Relaxed structures: P63/mmc Mg(10-10) on Pnma GdAlO3(110)

3 cells of Mg(10-10) on 1 of GdAlO3(110), with [0001] along [001]; the film is strained by −0.4% and −3.5% in the plane and +1.4% along its normal. The learned potential PET-MAD placed the film on the substrate, for up to three pairs of terminations. DFT then relaxed up to 6 Å on each side of the interface, with the rest of the substrate held and the rest of the film rigid, and the same atoms of each slab alone.

The interface (18 Al, 18 Gd, 30 Mg and 54 O atoms), relaxed in r2SCAN+rVV10:
120
Lattice="5.2143 0 0 0 9.0917 0 0 0 46.08" pbc="T T F"
O 2.155 6.427 6.704
O 4.229 4.187 6.94
Gd 0.057 6.229 6.922
O 4.351 8.203 6.931
Al 2.818 7.651 7.797
Al 0.044 3.306 8.013
O 1.366 2.19 8.272
Gd 5.204 0.268 8.608
Gd 2.799 4.566 8.811
O 0.622 4.808 8.786
O 2.982 0.072 8.911
O 3.769 6.531 8.888
O 1.116 7.435 8.873
O 4.079 2.549 9.128
Al 2.533 1.658 9.808
Al 0.063 6.21 9.946
O 1.054 0.776 10.609
O 2.144 3.249 10.765
Gd 2.538 7.871 10.795
O 4.166 5 10.934
O 1.521 5.873 11.04
O 4.769 7.635 11.075
Gd 5.143 2.981 11.206
O 3.665 1.038 11.304
Al 5.194 0.097 12.03
Al 2.607 4.671 11.98
O 1.489 8.292 12.772
Gd 0.05 6.279 12.925
O 0.397 1.655 13.034
O 3.725 3.526 13.081
O 1.118 4.235 13.12
O 3.004 6.106 13.167
Gd 2.657 1.483 13.276
O 4.096 8.561 13.429
Al 0 3.115 14.175
Al 2.607 7.661 14.175
O 1.118 6.76 14.921
Gd 2.558 4.747 15.074
O 2.21 0.123 15.183
O 4.096 1.994 15.23
O 1.489 2.703 15.269
O 4.817 4.574 15.316
Gd 5.165 9.042 15.425
O 3.725 7.029 15.578
Al 2.607 1.583 16.324
Al 0 6.128 16.324
O 1.489 5.228 17.07
Gd 0.05 3.215 17.223
O 0.397 7.683 17.332
O 3.725 0.462 17.378
O 1.118 1.171 17.418
O 3.004 3.042 17.465
Gd 2.657 7.51 17.574
O 4.096 5.497 17.727
Al 0 0.051 18.473
Al 2.607 4.596 18.473
O 1.118 3.696 19.219
Gd 2.558 1.682 19.372
O 2.21 6.151 19.48
O 4.096 8.022 19.527
O 4.817 1.51 19.614
O 1.489 8.73 19.567
Gd 5.165 5.978 19.722
O 3.725 3.964 19.876
Al 0.005 3.064 20.637
Al 2.6 7.609 20.637
O 1.509 2.158 21.366
Gd 0.048 0.178 21.512
O 0.393 4.633 21.593
O 3.703 6.475 21.683
O 1.085 7.226 21.712
Gd 2.651 4.422 21.844
O 2.997 9.072 21.814
O 4.133 2.403 22.064
Al 5.196 6.07 22.741
Al 2.623 1.54 22.826
O 1.077 0.674 23.57
O 2.233 3.107 23.732
Gd 2.517 7.729 23.705
O 4.132 4.891 23.838
O 1.497 5.673 23.776
O 4.747 7.525 23.924
Gd 5.196 2.854 24.13
O 3.699 0.899 24.33
Al 2.547 4.572 24.813
Al 0.013 9.036 24.924
Gd 0.063 6.066 25.736
O 1.367 8.053 25.655
O 1.148 4.052 25.91
O 3.002 5.915 25.989
Mg 3.027 1.435 26.31
Mg 2.619 7.531 27.171
Mg 0.211 3.045 27.49
Mg 2.74 4.554 27.512
Mg 5.196 9.089 28.043
Mg 0.109 6.041 28.852
Mg 2.664 2.632 29.846
Mg 2.614 8.72 30.031
Mg 2.698 5.721 30.326
Mg 0.016 1.232 31.009
Mg 0.053 4.187 31.192
Mg 0.026 7.338 31.369
Mg 2.642 1.203 33.015
Mg 2.642 4.234 33.015
Mg 2.642 7.264 33.015
Mg 0.035 2.717 33.976
Mg 0.035 5.748 33.976
Mg 0.035 8.779 33.976
Mg 2.645 2.718 35.796
Mg 2.645 5.749 35.796
Mg 2.645 8.779 35.796
Mg 0.037 1.203 36.727
Mg 0.037 4.234 36.727
Mg 0.037 7.264 36.727
Mg 2.647 1.199 38.613
Mg 2.647 4.23 38.613
Mg 2.647 7.26 38.613
Mg 0.04 2.715 39.458
Mg 0.04 5.746 39.458
Mg 0.04 8.777 39.458

The slab of Pnma GdAlO3(110) alone (18 Al, 18 Gd and 54 O atoms), relaxed in r2SCAN+rVV10:
90
Lattice="5.2143 0 0 0 9.0917 0 0 0 33.6" pbc="T T F"
O 2.155 6.427 7.183
O 4.229 4.187 7.419
Gd 0.057 6.229 7.401
O 4.351 8.203 7.41
Al 2.818 7.651 8.276
Al 0.044 3.306 8.492
O 1.366 2.19 8.751
Gd 5.204 0.268 9.087
Gd 2.799 4.566 9.29
O 0.622 4.808 9.264
O 2.982 0.072 9.39
O 3.769 6.531 9.367
O 1.116 7.435 9.352
O 4.079 2.549 9.607
Al 2.533 1.658 10.287
Al 0.063 6.21 10.424
O 1.054 0.776 11.088
O 2.144 3.249 11.244
Gd 2.538 7.871 11.274
O 4.166 5 11.413
O 1.521 5.873 11.519
O 4.769 7.635 11.554
Gd 5.143 2.981 11.685
O 3.665 1.038 11.783
Al 5.194 0.097 12.508
Al 2.607 4.671 12.459
O 1.489 8.292 13.251
Gd 0.05 6.279 13.404
O 0.397 1.655 13.513
O 3.725 3.526 13.56
O 1.118 4.235 13.599
O 3.004 6.106 13.646
Gd 2.657 1.483 13.755
O 4.096 8.561 13.908
Al 0 3.115 14.654
Al 2.607 7.661 14.654
O 1.118 6.76 15.4
Gd 2.558 4.747 15.553
O 2.21 0.123 15.662
O 4.096 1.994 15.709
O 1.489 2.703 15.748
O 4.817 4.574 15.795
Gd 5.165 9.042 15.904
O 3.725 7.029 16.057
Al 2.607 1.583 16.803
Al 0 6.128 16.803
O 1.489 5.228 17.549
Gd 0.05 3.215 17.702
O 0.397 7.683 17.811
O 3.725 0.462 17.857
O 1.118 1.171 17.897
O 3.004 3.042 17.944
Gd 2.657 7.51 18.052
O 4.096 5.497 18.206
Al 0 0.051 18.952
Al 2.607 4.596 18.952
O 1.118 3.696 19.698
Gd 2.558 1.682 19.851
O 2.21 6.151 19.959
O 4.096 8.022 20.006
O 1.489 8.73 20.046
O 4.817 1.51 20.093
Gd 5.165 5.978 20.201
O 3.725 3.964 20.354
Al 0.003 3.057 21.101
Al 2.603 7.595 21.148
O 1.501 2.146 21.87
Gd 0.06 0.161 21.957
O 0.388 4.59 22.102
O 3.702 6.425 22.107
O 1.069 7.215 22.187
Gd 2.654 4.406 22.329
O 3.025 9.026 22.351
O 4.113 2.386 22.499
Al 5.146 6.059 23.196
Al 2.676 1.514 23.337
O 1.162 0.64 24.044
O 1.416 5.704 24.24
O 2.273 3.105 24.255
O 4.072 4.878 24.291
O 4.658 7.497 24.322
Gd 2.438 7.679 24.368
Gd 0.019 2.932 24.487
O 3.859 0.978 24.843
Al 5.193 8.989 25.139
Al 2.397 4.636 25.342
O 0.888 4.082 26.226
O 0.961 8.122 26.25
Gd 5.166 6.073 26.261
O 3.003 5.963 26.368

The strained slab of P63/mmc Mg(10-10) alone (30 Mg atoms), relaxed in r2SCAN+rVV10:
30
Lattice="5.2143 0 0 0 9.0917 0 0 0 25.6" pbc="T T F"
Mg 2.596 1.148 6.775
Mg 2.596 4.179 6.775
Mg 2.596 7.209 6.775
Mg 5.203 2.663 7.624
Mg 5.203 5.694 7.624
Mg 5.203 8.724 7.624
Mg 2.594 2.664 9.53
Mg 2.594 5.695 9.53
Mg 2.594 8.725 9.53
Mg 5.2 1.149 10.469
Mg 5.2 4.179 10.469
Mg 5.2 7.21 10.469
Mg 2.592 1.149 12.319
Mg 2.592 4.179 12.319
Mg 2.592 7.21 12.319
Mg 5.199 2.663 13.28
Mg 5.199 5.694 13.28
Mg 5.199 8.724 13.28
Mg 2.595 2.663 15.1
Mg 2.595 5.694 15.1
Mg 2.595 8.725 15.1
Mg 5.202 1.149 16.03
Mg 5.202 4.179 16.03
Mg 5.202 7.21 16.03
Mg 2.597 1.145 17.916
Mg 2.597 4.175 17.916
Mg 2.597 7.206 17.916
Mg 5.205 2.661 18.762
Mg 5.205 5.691 18.762
Mg 5.205 8.722 18.762

The interface (18 Al, 18 Gd, 30 Mg and 54 O atoms), relaxed in r2SCAN+rVV10:
120
Lattice="5.2143 0 0 0 9.0917 0 0 0 48" pbc="T T F"
O 2.391 8.604 7.448
Gd 2.767 1.612 7.672
O 4.97 1.577 7.849
O 3.52 3.736 8.063
Al 5.059 3.148 8.844
Al 2.582 7.735 8.899
O 1.564 2.241 9.455
Gd 0.101 0.332 9.676
O 0.46 4.661 9.651
O 3.606 6.56 9.722
O 1.079 7.408 9.797
O 3.093 0.092 9.913
Gd 2.656 4.477 9.929
O 4.163 2.474 10.287
Al 5.199 6.157 10.706
Al 2.625 1.638 10.947
O 1.114 0.729 11.617
Gd 2.553 7.779 11.813
O 2.176 3.189 11.884
O 4.111 5.033 11.873
O 1.485 5.794 11.932
O 4.778 7.616 11.999
Gd 5.177 3.042 12.185
O 3.688 0.993 12.341
Al 5.198 0.088 13.009
Al 2.608 4.659 12.975
O 1.489 8.292 13.749
Gd 0.05 6.279 13.902
O 0.397 1.655 14.011
O 3.725 3.526 14.057
O 1.118 4.235 14.097
O 3.004 6.106 14.144
Gd 2.657 1.483 14.253
O 4.096 8.561 14.406
Al 0 3.115 15.152
Al 2.607 7.661 15.152
O 1.118 6.76 15.898
Gd 2.558 4.747 16.051
O 2.21 0.123 16.16
O 4.096 1.994 16.206
O 1.489 2.703 16.246
O 4.817 4.574 16.293
Gd 5.165 9.042 16.401
O 3.725 7.029 16.555
Al 2.607 1.583 17.3
Al 0 6.128 17.3
O 1.489 5.228 18.046
Gd 0.05 3.215 18.2
O 0.397 7.683 18.308
O 3.725 0.462 18.355
O 1.118 1.171 18.395
O 3.004 3.042 18.442
Gd 2.657 7.51 18.55
O 4.096 5.497 18.703
Al 0 0.051 19.449
Al 2.607 4.596 19.449
O 1.118 3.696 20.195
Gd 2.558 1.682 20.348
O 2.21 6.151 20.457
O 4.096 8.022 20.504
O 1.489 8.73 20.544
O 4.817 1.51 20.59
Gd 5.165 5.978 20.699
O 3.725 3.964 20.852
Al 5.214 3.076 21.609
Al 2.606 7.598 21.588
O 1.498 2.193 22.345
Gd 0.044 0.117 22.465
O 0.382 4.613 22.633
O 3.736 6.494 22.652
O 1.125 7.186 22.694
O 3.003 9.078 22.68
Gd 2.651 4.467 22.859
O 4.085 2.446 23.03
Al 2.614 1.508 23.676
Al 0.002 6.054 23.862
O 1.154 0.649 24.417
Gd 2.581 7.665 24.584
O 4.028 4.933 24.79
O 1.569 5.596 24.791
O 2.204 2.982 24.908
O 4.809 7.565 24.861
O 3.751 0.811 25.087
Gd 5.096 2.931 25.053
Al 0.126 9.034 25.721
Al 2.582 4.542 25.906
O 1.63 8.339 26.553
O 0.223 1.398 26.848
Gd 2.518 1.452 26.825
O 3.726 3.622 27.045
Mg 0.11 4.62 27.914
Mg 1.407 7.375 28.224
Mg 0.063 1.568 28.809
Mg 2.772 3.818 29.037
Mg 3.889 6.746 29.666
Mg 2.846 0.581 29.966
Mg 1.078 6.006 31.144
Mg 0.744 3.018 31.294
Mg 0.438 9 31.396
Mg 3.501 4.673 32.262
Mg 3.243 7.684 32.495
Mg 3.323 1.679 32.588
Mg 0.732 1.555 34.246
Mg 0.732 4.586 34.246
Mg 0.732 7.616 34.246
Mg 3.339 0.039 35.207
Mg 3.339 3.069 35.207
Mg 3.339 6.1 35.207
Mg 0.735 0.039 37.026
Mg 0.735 3.07 37.026
Mg 0.735 6.1 37.026
Mg 3.342 1.555 37.957
Mg 3.342 4.586 37.957
Mg 3.342 7.616 37.957
Mg 0.737 1.551 39.843
Mg 0.737 4.581 39.843
Mg 0.737 7.612 39.843
Mg 3.345 0.037 40.688
Mg 3.345 3.067 40.688
Mg 3.345 6.098 40.688

The slab of Pnma GdAlO3(110) alone (18 Al, 18 Gd and 54 O atoms), relaxed in r2SCAN+rVV10:
90
Lattice="5.2143 0 0 0 9.0917 0 0 0 33.6" pbc="T T F"
O 2.391 8.604 6.95
Gd 2.767 1.612 7.174
O 4.97 1.577 7.351
O 3.52 3.736 7.565
Al 5.059 3.148 8.346
Al 2.582 7.735 8.401
O 1.564 2.241 8.957
Gd 0.101 0.332 9.178
O 0.46 4.661 9.153
O 3.606 6.56 9.224
O 1.079 7.408 9.299
O 3.093 0.092 9.415
Gd 2.656 4.477 9.431
O 4.163 2.474 9.789
Al 5.199 6.157 10.208
Al 2.625 1.638 10.449
O 1.114 0.729 11.118
Gd 2.553 7.779 11.315
O 2.176 3.189 11.386
O 4.111 5.033 11.375
O 1.485 5.794 11.434
O 4.778 7.616 11.501
Gd 5.177 3.042 11.687
O 3.688 0.993 11.843
Al 5.198 0.088 12.511
Al 2.608 4.659 12.477
O 1.489 8.292 13.251
Gd 0.05 6.279 13.404
O 0.397 1.655 13.513
O 3.725 3.526 13.559
O 1.118 4.235 13.599
O 3.004 6.106 13.646
Gd 2.657 1.483 13.755
O 4.096 8.561 13.908
Al 0 3.115 14.654
Al 2.607 7.661 14.654
O 1.118 6.76 15.4
Gd 2.558 4.747 15.553
O 2.21 0.123 15.662
O 4.096 1.994 15.708
O 1.489 2.703 15.748
O 4.817 4.574 15.795
Gd 5.165 9.042 15.903
O 3.725 7.029 16.057
Al 2.607 1.583 16.802
Al 0 6.128 16.802
O 1.489 5.228 17.548
Gd 0.05 3.215 17.702
O 0.397 7.683 17.81
O 3.725 0.462 17.857
O 1.118 1.171 17.897
O 3.004 3.042 17.944
Gd 2.657 7.51 18.052
O 4.096 5.497 18.205
Al 0 0.051 18.951
Al 2.607 4.596 18.951
O 1.118 3.696 19.697
Gd 2.558 1.682 19.85
O 2.21 6.151 19.959
O 4.096 8.022 20.006
O 1.489 8.73 20.046
O 4.817 1.51 20.092
Gd 5.165 5.978 20.201
O 3.725 3.964 20.354
Al 0.004 3.069 21.099
Al 2.609 7.605 21.124
O 1.499 2.195 21.806
Gd 0.031 0.105 21.96
O 0.387 4.615 22.152
O 3.754 6.502 22.169
O 1.134 7.181 22.233
O 2.997 9.083 22.21
Gd 2.643 4.502 22.3
O 4.082 2.427 22.484
Al 2.596 1.534 23.171
Al 0.002 6.114 23.406
O 1.084 0.716 23.861
O 2.179 3.063 24.242
Gd 2.55 7.776 24.206
O 4.085 4.925 24.325
Gd 5.134 2.897 24.417
O 1.545 5.662 24.411
O 4.793 7.642 24.42
O 3.677 0.912 24.655
Al 2.617 4.546 25.245
Al 0.154 0.059 25.282
O 1.662 8.535 26.079
O 0.235 1.635 26.27
Gd 2.477 1.587 26.469
O 2.803 3.719 26.708
